Relaxed crystal structures

Li2Pb2CuB4O10 (C2/c), relaxed in r2SCAN:
{"group": "C2/c", "cell": {"a": 16.772, "b": 4.815, "c": 13.902, "beta": 125.17}, "sites": [["Li", "8f", 0.1845, 0.1858, 0.1336], ["Pb", "8f", 0.0321, 0.1784, 0.6396], ["Cu", "4c", 0.25, 0.25, 0], ["B", "8f", 0.1256, 0.2918, 0.4794], ["B", "8f", 0.1515, 0.3164, 0.318], ["O", "8f", 0.0832, 0.1209, 0.5178], ["O", "8f", 0.1165, 0.1899, 0.3786], ["O", "8f", 0.1263, 0.1975, 0.2154], ["O", "8f", 0.1678, 0.4649, 0.03], ["O", "8f", 0.2029, 0.4434, 0.855]]}

Na2Cu(SO4)2·2H2O (P21/c), relaxed in r2SCAN:
{"group": "P2_1/c", "cell": {"a": 5.77, "b": 12.597, "c": 5.546, "beta": 109.02}, "sites": [["Cu", "2a", 0, 0, 0], ["Na", "4e", 0.5712, 0.124, 0.2082], ["S", "4e", 0.2405, 0.1183, 0.5423], ["O", "4e", 0.2973, 0.0578, 0.7824], ["O", "4e", 0.2356, 0.0422, 0.3304], ["O", "4e", 0.0033, 0.1725, 0.4833], ["O", "4e", 0.4416, 0.1941, 0.5574], ["O", "4e", 0.8306, 0.1351, 0.951], ["H", "4e", 0.9312, 0.2006, 0.982], ["H", "4e", 0.7066, 0.1451, 0.7818]]}

Ca2Cu(AsO4)2·2H2O (P21/c), relaxed in r2SCAN:
{"group": "P2_1/c", "cell": {"a": 5.887, "b": 12.777, "c": 5.752, "beta": 110.22}, "sites": [["Cu", "2a", 0, 0, 0], ["Ca", "4e", 0.5653, 0.1226, 0.2098], ["As", "4e", 0.23, 0.1219, 0.5429], ["O", "4e", 0.3077, 0.0543, 0.8112], ["O", "4e", 0.2404, 0.038, 0.3136], ["O", "4e", 0.9565, 0.1764, 0.4762], ["O", "4e", 0.4539, 0.2065, 0.5467], ["O", "4e", 0.8257, 0.1358, 0.955], ["H", "4e", 0.9131, 0.2059, 0.9857], ["H", "4e", 0.7145, 0.1431, 0.7831]]}

CuMn2(HAsO4)2(OH)2 (P21/c), relaxed in r2SCAN:
{"group": "P2_1/c", "cell": {"a": 7.6, "b": 8.073, "c": 7.598, "beta": 117.32}, "sites": [["Cu", "2a", 0, 0, 0], ["Mn", "4e", 0.7503, 0.2804, 0.0173], ["As", "4e", 0.2411, 0.1073, 0.7439], ["O", "4e", 0.7716, 0.1183, 0.7818], ["O", "4e", 0.8217, 0.0294, 0.1289], ["O", "4e", 0.4248, 0.24, 0.9164], ["O", "4e", 0.3583, 1.016, 0.6287], ["O", "4e", 0.053, 0.2774, 0.0895], ["H", "4e", 0.6554, 0.0491, 0.7464], ["H", "4e", 0.3735, 0.3258, 0.9753]]}

CuNi2(HPO4)2(OH)2 (P21/c), relaxed in r2SCAN:
{"group": "P2_1/c", "cell": {"a": 7.219, "b": 7.708, "c": 7.272, "beta": 117.74}, "sites": [["Cu", "2a", 0, 0, 0], ["Ni", "4e", 0.7444, 0.2734, 0.0134], ["P", "4e", 0.2372, 0.1013, 0.7394], ["O", "4e", 0.759, 0.1271, 0.7768], ["O", "4e", 0.8188, 0.0278, 0.1359], ["O", "4e", 0.4152, 0.2316, 0.9012], ["O", "4e", 0.3455, 0.0141, 0.6269], ["O", "4e", 0.0536, 0.2879, 0.1004], ["H", "4e", 0.6359, 0.0542, 0.7359], ["H", "4e", 0.3634, 0.3199, 0.9653]]}

CuNi2(HPO4)2(OH)2 (P21/c), relaxed in r2SCAN:
{"group": "P2_1/c", "cell": {"a": 7.541, "b": 7.331, "c": 7.468, "beta": 120.22}, "sites": [["Cu", "2a", 0, 0, 0], ["Ni", "4e", 0.7378, 0.266, 0.0202], ["P", "4e", 0.2487, 0.1384, 0.7497], ["O", "4e", 0.7562, 0.1274, 0.782], ["O", "4e", 0.7771, 1.0097, 0.1274], ["O", "4e", 0.4233, 0.2723, 0.8799], ["O", "4e", 0.3028, 0.0379, 0.5925], ["O", "4e", 0.0511, 0.2515, 0.126], ["H", "4e", 0.6538, 0.0316, 0.738], ["H", "4e", 0.3474, 0.1203, 0.5135]]}

CuNi2Sb2O6(OH)4 (P21/c), relaxed in r2SCAN:
{"group": "P2_1/n", "cell": {"a": 4.454, "b": 5.001, "c": 15.213, "beta": 88.1}, "sites": [["Cu", "2a", 0, 0, 0], ["Ni", "4e", 0.989, -0.0281, 0.1989], ["Sb", "4e", 0.5336, 0.4759, 0.1003], ["O", "4e", 0.2662, 0.3469, 0.0046], ["O", "4e", 0.286, 0.82, 0.1068], ["O", "4e", 0.7515, 0.1328, 0.0984], ["O", "4e", 0.2495, 0.3316, 0.1972], ["O", "4e", 0.7707, 0.6129, 0.1969], ["H", "4e", 0.458, 0.9504, 0.1026], ["H", "4e", 0.0608, 0.4504, 0.1987]]}

CuMn2Sb2O6(OH)4 (P21/c), relaxed in PBE0:
{"group": "P2_1/n", "cell": {"a": 4.571, "b": 5.09, "c": 15.664, "beta": 87.56}, "sites": [["Cu", "2a", 0, 0, 0], ["Mn", "4e", 0.9701, 0.9667, 0.1976], ["Sb", "4e", 0.5335, 0.4712, 0.0962], ["O", "4e", 0.27, 0.3503, 0.0043], ["O", "4e", 0.296, 0.8102, 0.1056], ["O", "4e", 0.7454, 0.1359, 0.0924], ["O", "4e", 0.2539, 0.3317, 0.1886], ["O", "4e", 0.7675, 0.5962, 0.1887], ["H", "4e", 0.4567, 0.941, 0.0985], ["H", "4e", 0.0722, 0.4434, 0.1884]]}

CuMn2Sn2O6(OH)4 (P21/c), relaxed in PBE0:
{"group": "P2_1/n", "cell": {"a": 4.469, "b": 5.142, "c": 15.197, "beta": 87.57}, "sites": [["Cu", "2a", 0, 0, 0], ["Mn", "4e", 0.9832, 0.9706, 0.1997], ["Sn", "4e", 0.5422, 0.4701, 0.0983], ["O", "4e", 0.2699, 0.331, 0.0047], ["O", "4e", 0.2752, 0.8271, 0.1138], ["O", "4e", 0.7687, 0.1202, 0.1057], ["O", "4e", 0.2619, 0.3447, 0.2046], ["O", "4e", 0.7645, 0.5993, 0.2053], ["H", "4e", 0.4481, 0.9474, 0.1075], ["H", "4e", 0.0719, 0.4507, 0.2063]]}

CuFe2Sn2O6(OH)4 (P21/c), relaxed in PBE0:
{"group": "P2_1/n", "cell": {"a": 4.502, "b": 5.005, "c": 15.544, "beta": 87.4}, "sites": [["Cu", "2a", 0, 0, 0], ["Fe", "4e", 0.9664, 0.9673, 0.198], ["Sn", "4e", 0.5335, 0.4737, 0.0971], ["O", "4e", 0.2695, 0.3278, 0.0041], ["O", "4e", 0.2775, 0.8228, 0.1138], ["O", "4e", 0.7665, 0.127, 0.1041], ["O", "4e", 0.2545, 0.3243, 0.2008], ["O", "4e", 0.762, 0.6214, 0.2017], ["H", "4e", 0.4445, 0.95, 0.1068], ["H", "4e", 0.08, 0.4453, 0.2035]]}

CuMn2Ge2O6(OH)4 (P21/c), relaxed in r2SCAN:
{"group": "P2_1/n", "cell": {"a": 4.525, "b": 5.254, "c": 14.092, "beta": 90.03}, "sites": [["Cu", "2a", 0, 0, 0], ["Mn", "4e", 0.9715, 0.9933, 0.2019], ["Ge", "4e", 0.5591, 0.4501, 0.0928], ["O", "4e", 0.2843, 0.3612, 0.0024], ["O", "4e", 0.2323, 0.8669, 0.1054], ["O", "4e", 0.7398, 0.143, 0.1048], ["O", "4e", 0.2743, 0.3715, 0.1946], ["O", "4e", 0.7508, 0.6123, 0.1933], ["H", "4e", 0.4209, 0.9616, 0.1042], ["H", "4e", 0.0925, 0.4784, 0.1895]]}

CuMn2Ge2O6(OH)4 (P21/c), relaxed in PBE0:
{"group": "P2_1/n", "cell": {"a": 4.561, "b": 5.294, "c": 14.063, "beta": 90.24}, "sites": [["Cu", "2a", 0, 0, 0], ["Mn", "4e", 0.9698, 0.9941, 0.2026], ["Ge", "4e", 0.5646, 0.4459, 0.0923], ["O", "4e", 0.2875, 0.3639, 0.0027], ["O", "4e", 0.2276, 0.8728, 0.1067], ["O", "4e", 0.741, 0.1422, 0.1048], ["O", "4e", 0.279, 0.3743, 0.194], ["O", "4e", 0.7506, 0.6092, 0.1927], ["H", "4e", 0.4161, 0.9618, 0.1059], ["H", "4e", 0.1003, 0.4796, 0.1881]]}

CuMn2Ti2O6(OH)4 (P21/c), relaxed in PBE0:
{"group": "P2_1/n", "cell": {"a": 4.55, "b": 5.213, "c": 14.389, "beta": 89.65}, "sites": [["Cu", "2a", 0, 0, 0], ["Mn", "4e", 0.9804, 0.9959, 0.2017], ["Ti", "4e", 0.5632, 0.4619, 0.094], ["O", "4e", 0.2831, 0.361, 0.0015], ["O", "4e", 0.2383, 0.8628, 0.104], ["O", "4e", 0.7544, 0.1496, 0.104], ["O", "4e", 0.2628, 0.3721, 0.2001], ["O", "4e", 0.7468, 0.6246, 0.1994], ["H", "4e", 0.4195, 0.9641, 0.1033], ["H", "4e", 0.0821, 0.4779, 0.1992]]}
